Relaxed structures from a DFT study of interstitial Si in SiC (F-43m)

They can include metastable forms and reference structures, such as a clean host or a free molecule. Learned potentials proposed many of the starting structures, and made any amorphous part.

A periodic cell (C128Si129, charge +2), relaxed in HSE06:
257
Lattice="-8.6976 8.6976 8.6976 8.6976 -8.6976 8.6976 8.6976 8.6976 -8.6976" pbc="T T T"
Si 8.675 6.523 -6.499
Si 6.523 8.703 -6.523
C 7.601 5.433 -5.426
C 5.439 7.609 -5.44
Si 4.349 8.693 -4.35
Si 8.695 4.347 -4.343
Si 4.349 4.354 -4.35
Si 6.518 6.524 -4.342
C 3.261 3.265 -3.261
C 7.608 3.26 -3.259
C 11.957 3.263 -3.261
C 5.433 5.436 -3.259
C 9.783 5.436 -3.261
C 3.262 7.609 -3.263
C 7.611 7.609 -3.261
C 5.442 9.778 -3.264
C 3.281 11.919 -3.282
Si 4.361 2.196 -2.178
Si 8.701 2.177 -2.175
Si 13.04 2.178 -2.173
Si 10.871 4.349 -2.174
Si 2.173 4.355 -2.174
Si 6.525 4.354 -2.174
Si 4.347 6.523 -2.174
Si 8.697 6.523 -2.174
Si 2.175 8.69 -2.175
Si 6.526 8.693 -2.174
Si 4.364 10.84 -2.17
Si 2.187 12.863 -2.188
C 3.282 1.121 -1.057
C 7.617 1.093 -1.083
C 1.086 3.262 -1.086
C 5.441 3.268 -1.084
C 9.785 3.262 -1.087
C 3.261 5.436 -1.086
C 7.61 5.437 -1.088
C 1.085 7.61 -1.086
C 5.434 7.61 -1.088
C 3.261 9.779 -1.086
C 1.072 11.932 -1.072
Si -0.02 0.018 0.019
Si 4.358 0.017 0.017
Si 8.702 0.003 0.003
Si 13.04 0.001 0.002
Si 2.174 2.198 0.022
Si 6.528 2.178 0.002
Si 10.871 2.17 -0.005
Si 8.694 4.348 -0.006
Si -0.002 4.354 0.002
Si 4.349 4.354 0.002
Si 2.173 6.523 0
Si 6.519 6.522 -0.004
Si -0.004 8.692 0.003
Si 4.349 8.691 0.003
Si 2.177 10.841 0.017
Si -0.018 13.036 0.017
C 3.282 -1.058 1.122
C 7.617 -1.083 1.094
C 1.092 1.077 1.078
C 5.443 1.091 1.091
C 9.786 1.091 1.091
C 14.134 1.085 1.086
C -1.086 3.26 1.086
C 3.264 3.271 1.096
C 7.612 3.264 1.089
C 11.961 3.254 1.081
C 1.088 5.436 1.086
C 5.436 5.438 1.089
C 9.783 5.435 1.082
C -1.092 7.608 1.091
C 3.259 7.609 1.087
C 7.603 7.614 1.08
C 1.082 9.777 1.094
C 5.432 9.787 1.085
C -1.092 11.952 1.091
C 3.251 11.958 1.083
C 1.056 14.112 1.122
C -1.078 16.302 1.078
Si 10.867 4.333 2.143
Si 8.68 6.519 2.144
Si 4.361 -2.179 2.197
Si 8.701 -2.176 2.178
Si 13.039 -2.174 2.179
Si 2.174 0.021 2.199
Si 6.528 0.001 2.179
Si 10.871 -0.005 2.171
Si -0.006 2.174 2.174
Si 4.349 2.178 2.178
Si 8.693 2.172 2.173
Si 13.047 2.172 2.172
Si -2.173 4.347 2.172
Si 6.52 4.347 2.169
Si 2.173 4.355 2.179
Si 0.004 6.523 2.171
Si 4.343 6.523 2.172
Si -2.173 8.701 2.173
Si 2.174 8.693 2.178
Si 6.518 8.699 2.169
Si -0.003 10.866 2.179
Si 4.35 10.866 2.177
Si -2.179 13.045 2.178
Si 2.178 13.033 2.197
C 3.261 -3.262 3.266
C 7.608 -3.259 3.261
C 11.956 -3.261 3.264
C 1.086 -1.087 3.262
C 5.441 -1.084 3.268
C 9.785 -1.088 3.263
C -1.086 1.085 3.26
C 3.264 1.095 3.271
C 7.612 1.089 3.265
C 11.961 1.08 3.255
C -3.265 3.263 3.264
C 1.087 3.257 3.258
C 5.439 3.264 3.264
C 9.788 3.272 3.273
C -1.082 5.433 3.254
C 3.26 5.438 3.264
C 7.614 5.445 3.261
C -3.273 7.607 3.273
C 1.087 7.609 3.263
C 5.429 7.613 3.256
C -1.09 9.782 3.265
C 3.258 9.787 3.261
C -3.265 11.955 3.265
C 1.083 11.953 3.268
Si 8.695 -4.343 4.348
Si 10.871 -2.175 4.35
Si 8.694 -0.007 4.348
Si 10.867 2.143 4.333
Si -2.173 2.172 4.348
Si 6.52 2.168 4.347
Si 0.003 4.347 4.348
Si 4.342 4.348 4.348
Si 8.656 4.333 4.333
Si -2.144 6.527 4.333
Si 2.174 6.523 4.35
Si 6.5 6.519 4.336
Si -4.334 8.738 4.333
Si 0.006 8.7 4.348
Si 4.342 8.699 4.348
Si -2.169 10.874 4.347
Si 4.349 -4.35 4.355
Si 2.173 -2.174 4.356
Si 6.525 -2.175 4.354
Si -0.002 0.001 4.355
Si 4.349 0.001 4.355
Si 2.173 2.178 4.355
Si -4.352 4.351 4.351
Si 2.174 10.869 4.354
C 7.601 -5.427 5.433
C 5.433 -3.26 5.437
C 9.783 -3.261 5.436
C 3.261 -1.087 5.437
C 7.61 -1.089 5.438
C 1.088 1.086 5.437
C 5.436 1.089 5.439
C 9.783 1.081 5.436
C -1.082 3.254 5.433
C 3.26 3.263 5.438
C 7.614 3.261 5.446
C -3.222 5.415 5.416
C 1.088 5.434 5.435
C 5.431 5.436 5.436
C -1.083 7.611 5.436
C 3.26 7.611 5.436
C 7.575 7.64 5.415
C -3.262 9.78 5.446
C 1.087 9.784 5.438
C 5.426 9.793 5.433
C 9.778 5.467 5.467
C -5.468 7.616 5.467
Si 8.675 -6.499 6.523
Si 6.518 -4.343 6.524
Si 4.347 -2.174 6.523
Si 8.697 -2.175 6.524
Si 2.173 -0.001 6.523
Si 6.52 -0.005 6.523
Si 8.68 2.144 6.52
Si 0.004 2.17 6.524
Si 4.343 2.172 6.523
Si -2.144 4.333 6.528
Si 2.174 4.349 6.524
Si 6.5 4.335 6.519
Si -6.492 6.491 6.491
Si -4.166 6.51 6.51
Si 0.007 6.522 6.522
Si 4.341 6.523 6.524
Si 8.483 6.492 6.492
Si -2.145 8.714 6.52
Si 2.174 8.697 6.524
Si 6.498 8.719 6.523
Si -6.492 8.911 6.492
C 5.439 -5.44 7.61
C 3.262 -3.263 7.609
C 7.611 -3.261 7.609
C 1.085 -1.086 7.61
C 5.434 -1.089 7.61
C -1.092 1.091 7.608
C 3.259 1.086 7.61
C 7.603 1.08 7.615
C -3.273 3.272 7.607
C 1.087 3.262 7.609
C 5.429 3.255 7.614
C -1.083 5.435 7.612
C 3.26 5.436 7.612
C 7.575 5.414 7.641
C -5.468 5.467 7.617
C -7.558 7.556 7.557
C -3.235 7.624 7.625
C 1.087 7.611 7.612
C 5.435 7.611 7.611
C 3.26 9.783 7.609
Si 6.523 -6.524 8.703
Si 4.35 -4.351 8.694
Si 2.175 -2.176 8.69
Si 6.526 -2.174 8.693
Si -0.004 0.003 8.693
Si 4.349 0.002 8.691
Si -2.173 2.172 8.702
Si 2.174 2.177 8.693
Si 6.518 2.168 8.7
Si -4.334 4.333 8.738
Si 0.006 4.348 8.701
Si 4.342 4.347 8.699
Si -2.145 6.519 8.714
Si 2.174 6.523 8.697
Si 6.498 6.523 8.719
Si -6.493 6.492 8.912
C 5.443 -3.265 9.778
C 3.261 -1.086 9.78
C 1.082 1.093 9.778
C 5.432 1.084 9.787
C -1.09 3.264 9.782
C 3.258 3.26 9.787
C -3.262 5.445 9.78
C 1.087 5.437 9.785
C 5.426 5.433 9.794
C 3.26 7.609 9.784
Si 4.364 -2.17 10.841
Si 2.177 0.016 10.842
Si -0.003 2.178 10.866
Si 4.35 2.176 10.866
Si -2.169 4.347 10.875
Si 2.174 4.354 10.87
C 3.281 -3.282 11.919
C 1.072 -1.073 11.932
C -1.092 1.091 11.952
C 3.251 1.082 11.959
C -3.265 3.264 11.956
C 1.083 3.268 11.953
Si 2.187 -2.188 12.863
Si -0.018 0.017 13.037
Si -2.179 2.178 13.046
Si 2.178 2.196 13.033
C 1.056 1.121 14.112
C -1.078 1.077 16.302

A periodic cell (C128Si129, charge +2, net moment 2 μB), relaxed in HSE06:
257
Lattice="-8.6976 8.6976 8.6976 8.6976 -8.6976 8.6976 8.6976 8.6976 -8.6976" pbc="T T T"
Si 8.681 6.526 -6.499
C 7.603 5.433 -5.429
C 5.439 7.608 -5.439
Si 4.351 8.692 -4.351
Si 8.696 4.347 -4.344
Si 4.35 4.354 -4.349
Si 6.52 6.523 -4.343
C 3.262 3.264 -3.262
C 7.608 3.259 -3.26
C 11.957 3.263 -3.261
C 5.435 5.437 -3.26
C 9.784 5.435 -3.261
C 3.262 7.609 -3.262
C 7.611 7.609 -3.261
C 5.443 9.777 -3.265
C 3.283 11.925 -3.28
Si 4.366 2.2 -2.176
Si 8.703 2.177 -2.175
Si 13.041 2.178 -2.174
Si 10.872 4.349 -2.174
Si 2.174 4.356 -2.175
Si 6.526 4.354 -2.175
Si 4.348 6.523 -2.174
Si 8.698 6.523 -2.174
Si 2.174 8.69 -2.174
Si 6.526 8.692 -2.174
Si 4.367 10.843 -2.172
C 3.285 1.119 -1.063
C 7.618 1.094 -1.084
C 1.087 3.264 -1.086
C 5.443 3.27 -1.084
C 9.786 3.263 -1.088
C 3.262 5.436 -1.087
C 7.611 5.438 -1.088
C 1.086 7.609 -1.086
C 5.435 7.61 -1.089
C 3.262 9.781 -1.086
C 1.068 11.925 -1.065
C 5.425 11.966 -1.093
Si -0.015 0.025 0.025
Si 4.366 0.017 0.018
Si 8.703 0.002 0.002
Si 13.04 0.001 0.002
Si 2.172 2.2 0.018
Si 6.528 2.18 0.002
Si 10.871 2.171 -0.005
Si 15.218 2.175 0.004
Si 8.696 4.347 -0.006
Si -0.001 4.354 0.002
Si 4.35 4.355 0.002
Si 2.174 6.523 0
Si 6.52 6.523 -0.005
Si -0.003 8.692 0.002
Si 4.35 8.691 0.002
Si 2.176 10.843 0.018
Si 6.523 10.87 0.004
Si -0.009 13.038 0.012
Si 2.171 15.217 0.205
C 3.285 -1.064 1.12
C 7.618 -1.084 1.095
C 1.096 1.082 1.083
C 5.442 1.094 1.094
C 9.787 1.089 1.089
C 14.135 1.084 1.085
C -1.085 3.259 1.085
C 3.265 3.27 1.095
C 7.613 3.264 1.09
C 11.962 3.255 1.081
C 1.088 5.437 1.086
C 5.438 5.439 1.089
C 9.784 5.435 1.082
C -1.091 7.608 1.091
C 3.26 7.61 1.086
C 7.603 7.614 1.081
C 1.083 9.777 1.095
C 5.433 9.787 1.085
C 3.255 11.966 1.077
C 1.063 14.11 1.122
Si 10.867 4.334 2.146
Si 8.682 6.518 2.146
Si 4.366 -2.177 2.2
Si 8.703 -2.175 2.178
Si 13.041 -2.174 2.178
Si 2.172 0.018 2.2
Si 6.528 0.001 2.18
Si 10.871 -0.005 2.171
Si 15.218 0.004 2.175
Si -0.003 2.177 2.177
Si 4.35 2.18 2.18
Si 8.695 2.17 2.171
Si 13.048 2.17 2.17
Si -2.172 4.347 2.17
Si 6.519 4.347 2.171
Si 2.173 4.354 2.178
Si 0.005 6.523 2.171
Si 4.343 6.523 2.171
Si 2.175 8.692 2.178
Si 6.518 8.699 2.17
Si -0.002 10.868 2.178
Si 4.352 10.87 2.175
Si -2.179 13.045 2.178
Si 2.176 13.03 2.199
C 3.262 -3.262 3.264
C 7.608 -3.26 3.259
C 11.957 -3.261 3.263
C 1.087 -1.087 3.264
C 5.443 -1.084 3.27
C 9.786 -1.088 3.263
C -1.085 1.084 3.259
C 3.265 1.094 3.27
C 7.613 1.09 3.265
C 11.962 1.08 3.255
C 1.089 3.259 3.259
C 5.438 3.264 3.265
C 9.792 3.266 3.266
C 14.135 3.258 3.258
C -1.081 5.433 3.255
C 3.26 5.438 3.263
C 7.614 5.443 3.266
C 1.087 7.609 3.263
C 5.429 7.614 3.255
C -1.09 9.782 3.264
C 3.259 9.788 3.258
C 7.607 9.786 3.258
C -3.265 11.956 3.264
C 1.084 11.952 3.269
Si 10.852 6.503 4.155
Si 8.696 -4.344 4.348
Si 10.872 -2.175 4.35
Si 8.696 -0.007 4.348
Si 10.867 2.145 4.334
Si -2.172 2.17 4.348
Si 6.519 2.17 4.347
Si -4.338 4.341 4.341
Si 0.005 4.347 4.348
Si 4.342 4.347 4.348
Si 8.673 4.325 4.325
Si -2.151 6.526 4.333
Si 2.174 6.523 4.35
Si 6.494 6.518 4.334
Si -4.324 8.723 4.335
Si 0.005 8.699 4.348
Si 4.343 8.7 4.347
Si -2.173 10.874 4.346
Si 4.35 -4.35 4.355
Si 2.174 -2.175 4.356
Si 6.526 -2.175 4.355
Si -0.001 0.001 4.355
Si 4.35 0.002 4.355
Si 2.173 2.177 4.355
Si 2.174 10.869 4.354
C 7.603 -5.429 5.433
C 5.435 -3.26 5.437
C 9.784 -3.261 5.435
C 3.262 -1.087 5.437
C 7.611 -1.088 5.438
C 1.088 1.086 5.437
C 5.438 1.089 5.439
C 9.784 1.081 5.436
C -1.081 3.255 5.433
C 3.26 3.263 5.438
C 7.614 3.266 5.444
C -3.227 5.412 5.412
C 1.088 5.435 5.435
C 5.43 5.435 5.436
C -1.085 7.611 5.436
C 3.26 7.611 5.435
C 7.576 7.632 5.417
C -3.267 9.78 5.445
C 1.087 9.784 5.438
C 5.428 9.792 5.433
C 9.801 5.452 5.453
C -5.465 7.582 5.478
Si 8.681 -6.499 6.526
Si 6.52 -4.344 6.524
Si 4.348 -2.175 6.523
Si 8.698 -2.175 6.524
Si 2.174 -0.001 6.523
Si 6.52 -0.005 6.523
Si 8.682 2.146 6.518
Si 0.005 2.171 6.524
Si 4.343 2.171 6.523
Si 10.852 4.155 6.503
Si -2.151 4.332 6.526
Si 2.174 4.349 6.524
Si 6.494 4.334 6.518
Si -4.145 6.52 6.52
Si 0.007 6.523 6.523
Si 4.341 6.523 6.524
Si 8.503 6.503 6.504
Si 10.858 6.509 6.509
Si -2.15 8.715 6.521
Si 2.174 8.697 6.523
Si 6.494 8.716 6.525
C 5.439 -5.44 7.609
C 3.262 -3.263 7.61
C 7.611 -3.261 7.609
C 1.086 -1.086 7.61
C 5.435 -1.089 7.61
C -1.091 1.091 7.609
C 3.26 1.086 7.61
C 7.603 1.08 7.614
C 1.087 3.263 7.609
C 5.429 3.255 7.614
C -1.085 5.436 7.611
C 3.26 5.435 7.612
C 7.576 5.417 7.632
C -5.465 5.478 7.582
C -7.569 7.582 7.582
C -3.23 7.634 7.634
C 1.087 7.611 7.611
C 5.432 7.611 7.611
C 3.26 9.784 7.609
C 7.617 9.775 7.604
Si 4.351 -4.351 8.693
Si 2.174 -2.174 8.69
Si 6.526 -2.174 8.693
Si -0.003 0.002 8.693
Si 4.35 0.001 8.692
Si 2.175 2.178 8.693
Si 6.518 2.169 8.7
Si -4.324 4.334 8.723
Si 0.005 4.348 8.699
Si 4.343 4.347 8.7
Si -2.15 6.521 8.716
Si 2.174 6.523 8.697
Si 6.494 6.525 8.716
C 5.443 -3.265 9.777
C 3.262 -1.087 9.781
C 1.083 1.094 9.777
C 5.433 1.084 9.787
C -1.09 3.264 9.782
C 3.259 3.258 9.789
C 7.607 3.258 9.787
C -3.267 5.445 9.78
C 1.087 5.437 9.784
C 5.428 5.432 9.792
C 3.26 7.609 9.784
C 7.617 7.604 9.775
Si 4.367 -2.173 10.843
Si 2.176 0.018 10.843
Si 6.523 0.004 10.87
Si -0.002 2.177 10.868
Si 4.352 2.175 10.87
Si -2.173 4.346 10.874
Si 2.174 4.354 10.869
C 3.283 -3.281 11.925
C 1.068 -1.066 11.926
C 5.425 -1.094 11.967
C 3.255 1.077 11.967
C -3.265 3.264 11.957
C 1.084 3.268 11.953
Si -0.009 0.011 13.039
Si -2.179 2.177 13.045
Si 2.176 2.198 13.03
C 1.063 1.122 14.11
Si 2.171 0.204 15.218

A periodic cell (C128Si129, charge +4), relaxed in DD-r2SCAN (15.3% exact exchange):
257
Lattice="-8.6887 8.6887 8.6887 8.6887 -8.6887 8.6887 8.6887 8.6887 -8.6887" pbc="T T T"
C 11.943 5.428 -5.427
C 9.771 7.6 -5.428
C 7.599 9.772 -5.427
Si 6.52 6.536 -4.38
C 3.264 3.267 -3.251
C 5.41 5.45 -3.29
C 9.767 5.422 -3.251
C 7.593 7.595 -3.251
C 5.426 9.781 -3.265
Si 6.515 4.344 -2.385
Si 10.896 4.349 -2.192
Si 4.326 6.533 -2.189
Si 8.727 6.556 -2.211
Si 6.52 8.725 -2.192
Si 4.342 10.869 -2.173
Si 2.175 13.031 -2.165
C 3.264 1.093 -1.077
C 9.805 3.238 -1.105
C 3.225 5.45 -1.105
C 5.41 7.634 -1.105
C 9.766 7.595 -1.077
C 3.25 9.781 -1.09
C 1.084 11.948 -1.085
C 5.465 3.294 -1.05
C 7.565 5.394 -1.05
Si 6.515 1.959 0
Si 2.135 2.152 -0.004
Si 10.896 2.152 0.005
Si 4.13 4.344 0
Si 6.515 4.344 0
Si 8.9 4.344 0
Si 2.135 6.536 0.005
Si 6.515 6.729 0
Si 4.323 8.725 0.005
Si 2.167 10.868 0.002
Si -0.001 13.033 0
Si 2.167 15.198 -0.001
C 11.943 -1.083 1.084
C 16.289 -1.087 1.086
C 1.078 1.079 1.09
C 5.41 1.054 1.106
C 9.766 1.093 1.078
C 14.118 1.087 1.085
C 3.225 3.238 1.106
C -1.088 3.257 1.087
C 7.565 3.294 1.05
C 11.95 3.257 1.087
C 1.08 5.431 1.087
C 5.465 5.394 1.05
C 9.805 5.45 1.106
C 3.264 7.595 1.078
C 7.621 7.634 1.106
C 1.088 9.772 1.084
C 5.429 9.779 1.087
C -1.086 11.946 1.085
C 3.258 11.947 1.085
C 1.084 14.118 1.086
Si 2.165 -0.006 2.172
Si 6.52 -0.036 2.192
Si 10.867 -0.007 2.178
Si 15.205 0.004 2.165
Si 8.727 2.133 2.212
Si -0.009 2.171 2.174
Si 4.326 2.155 2.189
Si 13.042 2.169 2.175
Si -2.173 4.344 2.172
Si 2.135 4.349 2.192
Si 10.896 4.339 2.192
Si -0.011 6.519 2.175
Si 8.704 6.533 2.189
Si 4.304 6.556 2.212
Si 2.164 8.696 2.178
Si 6.511 8.725 2.192
Si 0 10.859 2.164
Si 4.341 10.871 2.175
Si 2.175 13.034 2.165
Si 0.001 15.207 2.162
Si 6.515 4.344 2.385
C 7.6 -3.259 3.258
C 5.426 -1.093 3.265
C 9.771 -1.084 3.256
C 14.114 -1.08 3.252
C 3.254 1.082 3.262
C 7.593 1.093 3.251
C 11.943 1.088 3.256
C 5.41 3.238 3.29
C -3.259 3.259 3.258
C 1.078 3.254 3.265
C 9.766 3.267 3.252
C -1.088 5.429 3.258
C 3.264 5.422 3.251
C 7.621 5.45 3.29
C -3.257 7.605 3.261
C 1.087 7.6 3.256
C 5.438 7.595 3.251
C -1.084 9.768 3.252
C 3.259 9.772 3.256
C 1.091 11.943 3.252
C -1.087 14.119 3.254
Si 2.178 -2.167 4.337
Si 6.517 -2.18 4.348
Si 10.854 -2.172 4.339
Si 0.005 0.007 4.337
Si 13.032 0.006 4.339
Si -2.172 2.179 4.341
Si -4.338 4.343 4.349
Si -0.008 4.345 4.348
Si -2.175 6.509 4.341
Si -0.001 8.683 4.339
Si -2.178 10.841 4.308
Si 2.177 10.861 4.339
Si 0.019 13.037 4.308
Si 4.343 -0.006 4.35
Si 8.693 -0.007 4.352
Si 2.165 2.172 4.35
Si 6.52 2.152 4.381
Si 10.867 2.166 4.352
Si 4.323 4.349 4.381
Si 8.707 4.339 4.381
Si 2.164 6.522 4.352
Si 6.511 6.536 4.381
Si 4.337 8.696 4.352
C 7.601 -5.429 5.431
C 5.43 -3.26 5.431
C 9.767 -3.255 5.424
C 3.255 -1.089 5.433
C 7.599 -1.083 5.428
C 11.942 -1.083 5.427
C 1.082 1.084 5.433
C 5.426 1.079 5.437
C 9.771 1.088 5.428
C -1.089 3.259 5.431
C 3.25 3.254 5.437
C 7.602 3.257 5.435
C 11.943 3.26 5.428
C -3.258 5.43 5.431
C 1.088 5.428 5.428
C 5.429 5.431 5.435
C 9.78 5.434 5.438
C -5.429 7.605 5.433
C -1.084 7.595 5.424
C 3.259 7.6 5.428
C 7.605 7.609 5.438
C -3.251 9.781 5.438
C 1.088 9.771 5.427
C 5.432 9.772 5.428
C -1.068 11.927 5.399
C 3.264 11.943 5.424
Si 6.515 -4.345 6.517
Si 10.823 -4.349 6.497
Si 4.353 -2.17 6.514
Si 8.679 -2.171 6.515
Si 2.178 0.007 6.511
Si 6.517 -0.004 6.524
Si 10.854 0.006 6.517
Si 0.001 2.182 6.514
Si 4.342 2.171 6.525
Si 8.69 2.169 6.527
Si -2.173 4.344 6.517
Si 2.167 4.345 6.524
Si 6.515 4.344 6.529
Si -4.348 6.506 6.514
Si 0 6.508 6.515
Si 4.341 6.519 6.527
Si 8.689 6.517 6.525
Si -2.178 8.652 6.497
Si 2.177 8.683 6.517
Si 6.514 8.692 6.524
Si -4.385 10.821 6.477
Si 0.016 10.844 6.5
Si 4.351 10.859 6.515
C 7.601 -7.602 7.604
C 5.43 -5.432 7.602
C 9.769 -5.431 7.602
C 3.262 -3.258 7.602
C 7.6 -3.257 7.602
C 5.43 -1.087 7.604
C 9.767 -1.08 7.599
C -1.087 1.09 7.602
C 3.254 1.083 7.605
C 7.6 1.087 7.603
C -3.261 3.259 7.602
C 1.084 3.259 7.604
C 5.428 3.257 7.604
C -5.431 5.43 7.604
C -1.086 5.429 7.602
C 3.258 5.429 7.603
C 7.602 5.431 7.604
C -7.601 7.605 7.605
C -3.26 7.598 7.602
C 1.091 7.595 7.599
C 5.431 7.602 7.603
C -1.068 9.743 7.583
C 3.264 9.768 7.599
Si 6.515 -6.516 8.689
Si 4.356 -4.345 8.689
Si 8.675 -4.345 8.689
Si 2.207 -2.153 8.684
Si 6.515 -2.173 8.689
Si 0.019 0.036 8.684
Si 4.35 0.004 8.687
Si 8.68 0.004 8.69
Si -2.173 2.184 8.689
Si 2.175 2.179 8.687
Si 6.515 2.172 8.689
Si -4.345 4.344 8.689
Si -0.002 4.344 8.689
Si 4.343 4.344 8.689
Si -2.173 6.504 8.689
Si 2.175 6.509 8.69
Si 6.515 6.516 8.689
Si -4.365 8.652 8.684
Si 0.019 8.652 8.694
Si 4.35 8.684 8.69
Si 8.68 8.684 8.687
C 5.43 -3.257 9.776
C 3.264 -1.08 9.779
C 7.601 -1.087 9.774
C 1.091 1.093 9.779
C 5.431 1.087 9.774
C -1.086 3.259 9.776
C 3.258 3.259 9.774
C -3.261 5.429 9.776
C 1.084 5.43 9.774
C 5.428 5.431 9.774
C -5.438 7.596 9.779
C -1.087 7.598 9.776
Si 6.515 4.344 10.849
Si 4.351 -2.171 10.862
Si 2.177 0.006 10.861
Si 6.514 -0.004 10.854
Si 0 2.18 10.862
Si 4.341 2.169 10.851
Si -2.173 4.344 10.861
Si 2.167 4.343 10.854
Si -4.347 6.508 10.862
Si 0.001 6.506 10.864
Si 4.342 6.517 10.853
C 3.259 1.088 11.949
C -3.258 3.259 11.946
C 1.088 3.26 11.95
C 5.429 3.257 11.943
C 3.25 5.434 11.94
C 3.264 -3.255 11.954
C 1.088 -1.083 11.951
C -1.084 1.093 11.954
Si 2.177 -2.172 13.039
Si -0.001 0.006 13.039
Si 4.337 -0.007 13.026
Si -2.175 2.179 13.037
Si 2.164 2.166 13.026
Si -4.338 4.346 13.029
Si -0.008 4.343 13.029
Si 4.323 4.339 12.997
C 1.087 1.088 14.122
Si 2.164 -0.007 15.2
Si -0.011 2.169 15.203
